Relaxed structures from a DFT study of Ti on Ga's site in GaAs (F-43m)

They can include metastable forms and reference structures, such as a clean host or a free molecule. Learned potentials proposed many of the starting structures, and made any amorphous part.

A periodic cell (As108Ga107Ti, charge -1, net moment 2 μB), relaxed in HSE06:
216
Lattice="0 0 -17.0037 17.0042 0 0 0 -17.0043 0" pbc="T T T"
Ga 2.847 -14.158 -16.975
Ga 14.158 -2.847 -16.975
Ti 0.002 -0.002 -17.002
As 7.083 -15.587 -15.588
As 12.762 -15.588 -15.587
As 9.919 -12.753 -15.586
As 15.587 -12.762 -15.587
As 4.272 -12.731 -15.586
As 1.416 -9.92 -15.588
As 7.091 -9.913 -15.584
As 12.753 -9.919 -15.586
As 4.251 -7.085 -15.586
As 9.913 -7.091 -15.584
As 15.587 -7.083 -15.588
As 7.085 -4.251 -15.586
As 12.731 -4.272 -15.586
As 1.416 -4.241 -15.588
As 4.241 -1.416 -15.588
As 9.92 -1.416 -15.588
As 1.465 -15.539 -15.539
As 15.539 -1.465 -15.539
Ga 2.847 -16.975 -14.157
Ga 0.029 -14.158 -14.157
Ga 5.669 -14.168 -14.168
Ga 11.343 -14.177 -14.176
Ga 2.836 -11.334 -14.168
Ga 8.504 -11.337 -14.169
Ga 14.177 -11.343 -14.176
Ga 0 -8.502 -14.17
Ga 5.667 -8.5 -14.169
Ga 11.337 -8.504 -14.169
Ga 2.827 -5.661 -14.177
Ga 8.5 -5.667 -14.169
Ga 14.168 -5.669 -14.168
Ga 5.661 -2.827 -14.177
Ga 11.334 -2.836 -14.168
Ga 16.975 -2.847 -14.157
Ga 8.502 0 -14.17
Ga 14.158 -0.029 -14.157
As 9.919 -15.586 -12.753
As 15.588 -15.587 -12.762
As 7.087 -12.751 -12.751
As 12.755 -12.755 -12.755
As 4.253 -9.916 -12.751
As 9.92 -9.92 -12.752
As 15.586 -9.919 -12.753
As 1.418 -7.084 -12.753
As 7.084 -7.084 -12.752
As 12.751 -7.087 -12.751
As 9.916 -4.253 -12.751
As 4.248 -4.248 -12.756
As 1.416 -1.416 -12.763
As 7.085 -1.418 -12.753
As 4.273 -15.586 -12.731
As 1.418 -12.731 -12.731
As 15.586 -4.273 -12.731
As 12.731 -1.418 -12.731
Ga 2.836 -14.168 -11.334
Ga 8.504 -14.17 -11.336
Ga 14.177 -14.177 -11.343
Ga 0.001 -11.325 -11.324
Ga 5.668 -11.336 -11.335
Ga 11.339 -11.339 -11.338
Ga 2.835 -8.5 -11.337
Ga 8.502 -8.502 -11.336
Ga 14.17 -8.504 -11.336
Ga -0.001 -5.68 -11.324
Ga 5.665 -5.665 -11.339
Ga 11.336 -5.668 -11.335
Ga 2.827 -2.827 -11.343
Ga 8.5 -2.835 -11.337
Ga 14.168 -2.836 -11.335
Ga 0 0 -11.346
Ga 5.68 0.001 -11.324
Ga 11.325 -0.001 -11.324
As 1.416 -15.587 -9.921
As 7.092 -15.584 -9.912
As 12.753 -15.586 -9.919
As 4.253 -12.751 -9.917
As 9.92 -12.752 -9.92
As 15.586 -12.753 -9.919
As 1.42 -9.913 -9.913
As 7.085 -9.918 -9.919
As 12.752 -9.92 -9.92
As 4.252 -7.084 -9.92
As 9.918 -7.085 -9.919
As 15.584 -7.092 -9.912
As 1.418 -4.251 -9.919
As 7.084 -4.252 -9.92
As 12.751 -4.253 -9.917
As 4.251 -1.418 -9.919
As 9.913 -1.42 -9.913
As 15.587 -1.416 -9.921
Ga 0 -14.171 -8.501
Ga 5.668 -14.17 -8.5
Ga 11.337 -14.17 -8.503
Ga 2.835 -11.337 -8.5
Ga 8.502 -11.337 -8.502
Ga 14.17 -11.337 -8.503
Ga 0 -8.502 -8.502
Ga 5.668 -8.502 -8.502
Ga 11.337 -8.502 -8.502
Ga 2.835 -5.667 -8.504
Ga 8.502 -5.668 -8.502
Ga 14.17 -5.668 -8.5
Ga 0 -2.833 -8.502
Ga 5.667 -2.835 -8.504
Ga 11.337 -2.835 -8.5
Ga 2.834 0 -8.502
Ga 8.502 0 -8.501
Ga 14.171 0 -8.502
As 4.251 -15.586 -7.085
As 9.913 -15.584 -7.091
As 15.588 -15.588 -7.083
As 1.418 -12.753 -7.085
As 7.084 -12.752 -7.084
As 12.751 -12.751 -7.087
As 4.252 -9.92 -7.084
As 9.919 -9.919 -7.085
As 15.584 -9.913 -7.091
As 1.42 -7.091 -7.092
As 7.085 -7.085 -7.086
As 12.752 -7.084 -7.084
As 4.253 -4.253 -7.088
As 9.92 -4.252 -7.084
As 15.586 -4.251 -7.085
As 1.416 -1.416 -7.084
As 7.091 -1.42 -7.091
As 12.753 -1.418 -7.085
Ga 2.828 -14.177 -5.661
Ga 8.501 -14.17 -5.667
Ga 14.169 -14.169 -5.669
Ga -0.001 -11.325 -5.679
Ga 5.665 -11.339 -5.665
Ga 11.336 -11.336 -5.668
Ga 2.835 -8.504 -5.667
Ga 8.502 -8.502 -5.667
Ga 14.17 -8.501 -5.667
Ga 0.001 -5.68 -5.679
Ga 5.668 -5.668 -5.668
Ga 11.339 -5.666 -5.665
Ga 2.836 -2.836 -5.67
Ga 8.504 -2.835 -5.667
Ga 14.177 -2.828 -5.661
Ga 0 0 -5.657
Ga 5.68 -0.001 -5.679
Ga 11.325 0.001 -5.679
As 7.085 -15.586 -4.251
As 12.731 -15.586 -4.272
As 9.917 -12.751 -4.253
As 15.586 -12.732 -4.272
As 1.418 -9.919 -4.251
As 7.084 -9.92 -4.252
As 12.751 -9.917 -4.253
As 4.253 -7.087 -4.253
As 9.92 -7.084 -4.252
As 15.586 -7.085 -4.251
As 1.418 -4.272 -4.273
As 7.087 -4.253 -4.253
As 4.272 -1.418 -4.273
As 9.919 -1.418 -4.251
As 1.416 -15.588 -4.242
As 4.249 -12.755 -4.249
As 12.755 -4.249 -4.249
As 15.588 -1.417 -4.242
Ga 14.158 -16.976 -2.846
Ga 5.661 -14.177 -2.827
Ga 11.335 -14.169 -2.835
Ga 16.976 -14.158 -2.846
Ga 2.828 -11.343 -2.827
Ga 8.501 -11.337 -2.834
Ga 14.169 -11.335 -2.836
Ga 0 -8.502 -2.833
Ga 5.668 -8.504 -2.834
Ga 11.337 -8.501 -2.834
Ga 2.836 -5.669 -2.836
Ga 8.504 -5.668 -2.834
Ga 14.177 -5.661 -2.827
Ga 0.029 -2.847 -2.846
Ga 5.669 -2.836 -2.836
Ga 11.343 -2.828 -2.827
Ga 2.847 -0.029 -2.846
Ga 8.502 0 -2.833
As 15.539 -15.539 -1.465
As 1.465 -1.465 -1.465
As 4.242 -15.588 -1.417
As 9.921 -15.588 -1.416
As 1.416 -12.762 -1.417
As 7.085 -12.753 -1.418
As 12.732 -12.732 -1.418
As 4.251 -9.919 -1.418
As 9.913 -9.913 -1.42
As 15.588 -9.921 -1.416
As 1.416 -7.083 -1.417
As 7.092 -7.092 -1.42
As 12.753 -7.085 -1.418
As 4.273 -4.273 -1.419
As 9.919 -4.251 -1.418
As 15.588 -4.242 -1.417
As 7.083 -1.416 -1.417
As 12.762 -1.416 -1.417
Ga 8.502 -14.171 0
Ga 14.158 -14.158 -0.028
Ga 0 -11.347 0
Ga 5.68 -11.325 0.001
Ga 11.325 -11.325 -0.001
Ga 2.833 -8.502 0
Ga 8.502 -8.502 0
Ga 14.171 -8.502 0
Ga 0 -5.658 0
Ga 5.68 -5.68 -0.001
Ga 11.325 -5.68 0.001
Ga 2.847 -2.847 -0.029
Ga 8.502 -2.833 0
Ga 5.658 0 0
Ga 11.347 0 0.001

A periodic cell (As108Ga107Ti, charge +1), relaxed in HSE06:
216
Lattice="0 0 -17.0037 17.0042 0 0 0 -17.0043 0" pbc="T T T"
Ga 14.15 -14.15 -16.983
Ga 11.334 -11.334 -17
Ga 5.672 -5.672 -16.999
Ga 2.857 -2.857 -16.983
Ti 0.008 -0.007 -16.996
As 1.428 -15.573 -15.576
As 7.088 -15.587 -15.586
As 12.742 -15.585 -15.587
As 9.917 -12.752 -15.587
As 4.254 -12.75 -15.583
As 15.585 -12.742 -15.587
As 1.417 -9.916 -15.587
As 7.085 -9.919 -15.586
As 12.751 -9.917 -15.587
As 4.252 -7.087 -15.586
As 9.919 -7.085 -15.586
As 15.587 -7.088 -15.586
As 1.418 -4.262 -15.586
As 7.087 -4.253 -15.586
As 12.75 -4.254 -15.583
As 4.262 -1.418 -15.586
As 9.916 -1.418 -15.587
As 15.574 -1.427 -15.577
Ga 5.673 -14.171 -14.171
Ga 11.328 -14.163 -14.163
Ga 2.834 -11.331 -14.171
Ga 8.502 -11.335 -14.168
Ga 14.163 -11.328 -14.164
Ga 0 -8.502 -14.167
Ga 5.67 -8.503 -14.168
Ga 11.335 -8.502 -14.168
Ga 2.841 -5.676 -14.163
Ga 8.503 -5.67 -14.168
Ga 14.171 -5.673 -14.17
Ga 5.676 -2.841 -14.163
Ga 11.331 -2.834 -14.17
Ga 8.502 0 -14.167
Ga 14.147 -16.98 -14.148
Ga 16.98 -14.147 -14.148
Ga 0.021 -2.857 -14.147
Ga 2.857 -0.021 -14.147
As 9.917 -15.587 -12.752
As 7.084 -12.753 -12.753
As 12.751 -12.751 -12.752
As 4.251 -9.92 -12.753
As 9.918 -9.919 -12.752
As 15.587 -9.917 -12.752
As 1.418 -7.087 -12.752
As 7.086 -7.086 -12.752
As 12.753 -7.084 -12.753
As 4.253 -4.253 -12.751
As 9.92 -4.251 -12.753
As 7.087 -1.418 -12.752
As 12.75 -1.421 -12.75
As 4.255 -15.584 -12.749
As 15.586 -15.587 -12.741
As 1.421 -12.75 -12.75
As 15.584 -4.255 -12.749
As 1.418 -1.418 -12.743
Ga 11.333 -17 -11.332
Ga 2.833 -14.172 -11.331
Ga 8.501 -14.169 -11.334
Ga 14.164 -14.164 -11.328
Ga 5.669 -11.336 -11.335
Ga 11.334 -11.334 -11.333
Ga 17 -11.333 -11.333
Ga 2.836 -8.503 -11.334
Ga 8.502 -8.502 -11.335
Ga 14.169 -8.501 -11.334
Ga 0.005 -5.672 -11.332
Ga 5.671 -5.671 -11.333
Ga 11.336 -5.669 -11.335
Ga 2.841 -2.841 -11.328
Ga 8.503 -2.836 -11.334
Ga 14.171 -2.834 -11.331
Ga 0.001 -0.001 -11.325
Ga 5.672 -0.005 -11.332
As 1.418 -15.587 -9.916
As 7.085 -15.587 -9.919
As 12.751 -15.587 -9.917
As 4.251 -12.753 -9.92
As 9.918 -12.753 -9.919
As 15.587 -12.751 -9.917
As 1.418 -9.919 -9.919
As 7.085 -9.919 -9.919
As 12.752 -9.918 -9.919
As 4.252 -7.086 -9.918
As 9.919 -7.085 -9.919
As 15.587 -7.086 -9.919
As 1.418 -4.253 -9.917
As 7.086 -4.252 -9.918
As 12.753 -4.251 -9.92
As 4.252 -1.418 -9.917
As 9.919 -1.418 -9.919
As 15.587 -1.418 -9.916
Ga 0 -14.168 -8.502
Ga 5.67 -14.169 -8.503
Ga 11.334 -14.169 -8.501
Ga 2.836 -11.335 -8.502
Ga 8.502 -11.335 -8.502
Ga 14.169 -11.334 -8.501
Ga 0 -8.503 -8.501
Ga 5.67 -8.502 -8.502
Ga 11.335 -8.502 -8.502
Ga 2.836 -5.67 -8.501
Ga 8.502 -5.67 -8.502
Ga 14.169 -5.67 -8.503
Ga 0 -2.837 -8.502
Ga 5.67 -2.836 -8.501
Ga 11.335 -2.836 -8.502
Ga 2.837 0 -8.502
Ga 8.503 0 -8.501
Ga 14.168 0 -8.502
As 4.252 -15.587 -7.087
As 9.919 -15.587 -7.085
As 15.586 -15.586 -7.088
As 1.417 -12.752 -7.087
As 7.086 -12.753 -7.086
As 12.752 -12.753 -7.085
As 4.252 -9.919 -7.086
As 9.919 -9.919 -7.085
As 15.587 -9.92 -7.085
As 1.418 -7.085 -7.085
As 7.085 -7.085 -7.085
As 12.752 -7.086 -7.086
As 4.251 -4.251 -7.085
As 9.918 -4.252 -7.086
As 15.587 -4.253 -7.087
As 1.417 -1.418 -7.088
As 7.085 -1.418 -7.085
As 12.752 -1.417 -7.087
Ga 5.672 -17 -5.671
Ga 2.84 -14.163 -5.676
Ga 8.503 -14.169 -5.67
Ga 14.171 -14.171 -5.672
Ga 0.004 -11.334 -5.671
Ga 5.671 -11.334 -5.67
Ga 11.336 -11.336 -5.669
Ga 2.836 -8.502 -5.67
Ga 8.502 -8.502 -5.669
Ga 14.169 -8.503 -5.67
Ga 5.669 -5.669 -5.669
Ga 11.334 -5.671 -5.67
Ga 17 -5.672 -5.671
Ga 2.834 -2.834 -5.673
Ga 8.502 -2.836 -5.669
Ga 14.163 -2.841 -5.676
Ga 0 0 -5.679
Ga 11.334 -0.004 -5.67
As 1.417 -15.585 -4.263
As 7.087 -15.587 -4.253
As 12.751 -15.583 -4.253
As 4.252 -12.751 -4.253
As 9.919 -12.753 -4.252
As 15.583 -12.751 -4.254
As 1.417 -9.917 -4.253
As 7.086 -9.918 -4.252
As 12.752 -9.919 -4.252
As 4.251 -7.084 -4.252
As 9.918 -7.086 -4.252
As 15.587 -7.087 -4.253
As 1.421 -4.254 -4.255
As 7.084 -4.251 -4.251
As 12.751 -4.252 -4.253
As 4.254 -1.421 -4.255
As 9.917 -1.417 -4.253
As 15.585 -1.417 -4.263
Ga 2.856 -16.98 -2.857
Ga 0.021 -14.15 -2.854
Ga 16.98 -2.856 -2.857
Ga 14.15 -0.021 -2.854
Ga 5.676 -14.163 -2.841
Ga 11.332 -14.171 -2.834
Ga 2.84 -11.328 -2.841
Ga 8.503 -11.334 -2.836
Ga 14.171 -11.332 -2.834
Ga 0 -8.502 -2.836
Ga 5.67 -8.501 -2.836
Ga 11.334 -8.503 -2.836
Ga 2.834 -5.673 -2.833
Ga 8.501 -5.67 -2.835
Ga 14.163 -5.676 -2.841
Ga 5.673 -2.833 -2.833
Ga 11.328 -2.841 -2.841
Ga 8.502 0 -2.836
As 4.263 -15.586 -1.418
As 9.916 -15.586 -1.418
As 15.586 -15.586 -1.418
As 7.087 -12.751 -1.418
As 12.751 -12.751 -1.421
As 1.417 -12.742 -1.419
As 4.252 -9.917 -1.418
As 9.919 -9.919 -1.417
As 15.586 -9.916 -1.418
As 1.418 -7.088 -1.418
As 7.085 -7.085 -1.417
As 12.751 -7.087 -1.418
As 4.255 -4.255 -1.421
As 9.917 -4.253 -1.418
As 15.586 -4.263 -1.418
As 1.428 -1.428 -1.431
As 7.088 -1.418 -1.418
As 12.742 -1.417 -1.419
Ga 8.502 -14.168 0
Ga 2.857 -14.147 -0.025
Ga 0 -11.325 0
Ga 5.672 -11.333 -0.004
Ga 2.837 -8.502 0
Ga 8.503 -8.503 0
Ga 14.168 -8.502 0
Ga 0.001 -5.68 0.001
Ga 11.333 -5.672 -0.004
Ga 14.147 -2.856 -0.025
Ga 8.502 -2.837 0
Ga 5.68 -0.001 0.001
Ga 11.325 0 0

A periodic cell (As108Ga107Ti, net moment 1 μB), relaxed in HSE06:
216
Lattice="0 0 -17.0037 17.0042 0 0 0 -17.0043 0" pbc="T T T"
Ti 0.006 -0.007 -16.998
As 7.085 -15.587 -15.587
As 12.755 -15.589 -15.587
As 9.919 -12.753 -15.587
As 15.589 -12.756 -15.587
As 4.256 -12.748 -15.586
As 1.417 -9.919 -15.587
As 7.086 -9.918 -15.586
As 12.753 -9.919 -15.587
As 4.251 -7.085 -15.587
As 9.918 -7.086 -15.586
As 15.587 -7.085 -15.587
As 7.085 -4.251 -15.587
As 12.748 -4.256 -15.586
As 1.414 -4.248 -15.586
As 4.248 -1.414 -15.586
As 9.919 -1.417 -15.588
As 1.445 -15.559 -15.534
As 15.558 -1.445 -15.534
Ga 5.67 -14.171 -14.168
Ga 11.338 -14.17 -14.171
Ga 2.833 -11.335 -14.169
Ga 8.503 -11.336 -14.17
Ga 14.171 -11.338 -14.171
Ga 0 -8.502 -14.169
Ga 5.669 -8.501 -14.169
Ga 11.336 -8.503 -14.17
Ga 2.834 -5.666 -14.172
Ga 8.501 -5.668 -14.17
Ga 14.171 -5.669 -14.169
Ga 5.666 -2.834 -14.172
Ga 11.334 -2.833 -14.169
Ga 8.502 0 -14.169
Ga 2.854 -16.999 -14.143
Ga 0.003 -14.151 -14.144
Ga 16.999 -2.854 -14.143
Ga 14.151 -0.002 -14.144
As 9.919 -15.586 -12.754
As 7.085 -12.752 -12.753
As 12.753 -12.753 -12.753
As 4.252 -9.918 -12.753
As 9.919 -9.919 -12.753
As 15.586 -9.919 -12.754
As 1.418 -7.085 -12.754
As 7.085 -7.085 -12.753
As 12.752 -7.085 -12.754
As 4.251 -4.251 -12.753
As 9.918 -4.252 -12.754
As 7.085 -1.418 -12.754
As 4.267 -15.585 -12.734
As 15.584 -15.584 -12.745
As 1.419 -12.738 -12.735
As 15.585 -4.267 -12.734
As 1.419 -1.419 -12.746
As 12.738 -1.419 -12.736
Ga 11.327 -17.002 -11.326
Ga 2.836 -14.169 -11.33
Ga 8.503 -14.169 -11.337
Ga 14.168 -14.168 -11.331
Ga 5.669 -11.335 -11.336
Ga 11.336 -11.336 -11.336
Ga 17.002 -11.327 -11.326
Ga 2.836 -8.501 -11.337
Ga 8.502 -8.502 -11.336
Ga 14.169 -8.503 -11.337
Ga 0.002 -5.678 -11.325
Ga 5.668 -5.668 -11.337
Ga 11.335 -5.669 -11.336
Ga 2.836 -2.836 -11.332
Ga 8.501 -2.836 -11.337
Ga 14.169 -2.836 -11.33
Ga 0 0 -11.333
Ga 5.679 -0.002 -11.325
As 1.417 -15.587 -9.917
As 7.091 -15.585 -9.916
As 12.75 -15.586 -9.916
As 4.254 -12.75 -9.918
As 9.918 -12.752 -9.92
As 15.585 -12.75 -9.916
As 1.419 -9.914 -9.916
As 7.085 -9.919 -9.919
As 12.752 -9.918 -9.92
As 4.252 -7.085 -9.92
As 9.919 -7.085 -9.919
As 15.585 -7.091 -9.916
As 1.418 -4.254 -9.917
As 7.085 -4.252 -9.92
As 12.75 -4.254 -9.918
As 4.253 -1.418 -9.917
As 9.914 -1.419 -9.916
As 15.586 -1.417 -9.917
Ga 0 -14.169 -8.502
Ga 5.671 -14.169 -8.502
Ga 11.334 -14.169 -8.501
Ga 2.836 -11.334 -8.502
Ga 8.502 -11.336 -8.502
Ga 14.169 -11.334 -8.501
Ga 0 -8.503 -8.501
Ga 5.669 -8.502 -8.502
Ga 11.336 -8.502 -8.502
Ga 2.836 -5.67 -8.502
Ga 8.502 -5.669 -8.502
Ga 14.169 -5.671 -8.502
Ga 0 -2.836 -8.502
Ga 5.67 -2.836 -8.502
Ga 11.334 -2.836 -8.502
Ga 2.836 0 -8.502
Ga 8.503 0 -8.501
Ga 14.169 0 -8.502
As 4.254 -15.586 -7.088
As 9.914 -15.585 -7.088
As 15.587 -15.587 -7.087
As 1.418 -12.75 -7.088
As 7.086 -12.752 -7.084
As 12.751 -12.751 -7.086
As 4.252 -9.918 -7.084
As 9.919 -9.919 -7.085
As 15.585 -9.915 -7.087
As 1.419 -7.09 -7.088
As 7.085 -7.085 -7.085
As 12.752 -7.086 -7.084
As 4.254 -4.254 -7.087
As 9.918 -4.252 -7.084
As 15.586 -4.254 -7.088
As 1.417 -1.417 -7.088
As 7.09 -1.419 -7.088
As 12.75 -1.418 -7.088
Ga 5.678 -17.002 -5.678
Ga 2.836 -14.168 -5.672
Ga 8.502 -14.169 -5.666
Ga 14.169 -14.169 -5.673
Ga 0.002 -11.327 -5.677
Ga 5.669 -11.336 -5.667
Ga 11.336 -11.335 -5.667
Ga 2.836 -8.503 -5.666
Ga 8.502 -8.502 -5.668
Ga 14.169 -8.502 -5.666
Ga 5.669 -5.669 -5.668
Ga 11.336 -5.669 -5.667
Ga 17.002 -5.678 -5.677
Ga 2.836 -2.836 -5.674
Ga 8.503 -2.836 -5.666
Ga 14.168 -2.837 -5.673
Ga 0 0 -5.67
Ga 11.327 -0.002 -5.677
As 1.419 -15.584 -4.259
As 7.085 -15.586 -4.251
As 12.739 -15.585 -4.268
As 4.251 -12.753 -4.251
As 9.919 -12.752 -4.251
As 15.585 -12.739 -4.268
As 1.418 -9.919 -4.251
As 7.086 -9.919 -4.251
As 12.752 -9.919 -4.251
As 4.252 -7.085 -4.251
As 9.919 -7.086 -4.251
As 15.586 -7.085 -4.251
As 1.419 -4.266 -4.269
As 7.085 -4.252 -4.251
As 12.753 -4.251 -4.251
As 4.266 -1.419 -4.27
As 9.919 -1.418 -4.251
As 15.583 -1.419 -4.259
Ga 14.153 -16.999 -2.859
Ga 16.999 -14.153 -2.858
Ga 0.002 -2.853 -2.861
Ga 2.854 -0.002 -2.861
Ga 5.667 -14.17 -2.833
Ga 11.335 -14.171 -2.835
Ga 2.834 -11.337 -2.833
Ga 8.502 -11.336 -2.834
Ga 14.171 -11.335 -2.835
Ga 0 -8.502 -2.834
Ga 5.669 -8.503 -2.834
Ga 11.336 -8.502 -2.834
Ga 2.833 -5.669 -2.835
Ga 8.503 -5.669 -2.834
Ga 14.171 -5.667 -2.833
Ga 5.669 -2.833 -2.835
Ga 11.337 -2.834 -2.833
Ga 8.502 0 -2.834
As 15.565 -15.566 -1.465
As 1.444 -1.443 -1.473
As 4.249 -15.589 -1.419
As 9.919 -15.587 -1.417
As 1.414 -12.755 -1.419
As 7.085 -12.753 -1.418
As 12.749 -12.749 -1.418
As 4.251 -9.919 -1.417
As 9.918 -9.918 -1.417
As 15.587 -9.919 -1.417
As 1.417 -7.085 -1.417
As 7.087 -7.087 -1.417
As 12.753 -7.085 -1.417
As 4.256 -4.256 -1.418
As 9.919 -4.252 -1.418
As 15.589 -4.249 -1.418
As 7.085 -1.417 -1.417
As 12.755 -1.414 -1.419
Ga 2.841 -14.163 0.002
Ga 8.502 -14.17 0
Ga 14.165 -14.166 -0.004
Ga 0.001 -11.337 0
Ga 5.672 -11.333 0
Ga 11.334 -11.334 0
Ga 2.835 -8.502 0
Ga 8.503 -8.503 0
Ga 14.17 -8.502 0
Ga 0 -5.667 0
Ga 5.672 -5.672 0.001
Ga 11.333 -5.672 0
Ga 2.841 -2.841 -0.004
Ga 8.502 -2.835 0
Ga 14.163 -2.841 0.001
Ga 5.667 0 0
Ga 11.337 0 0
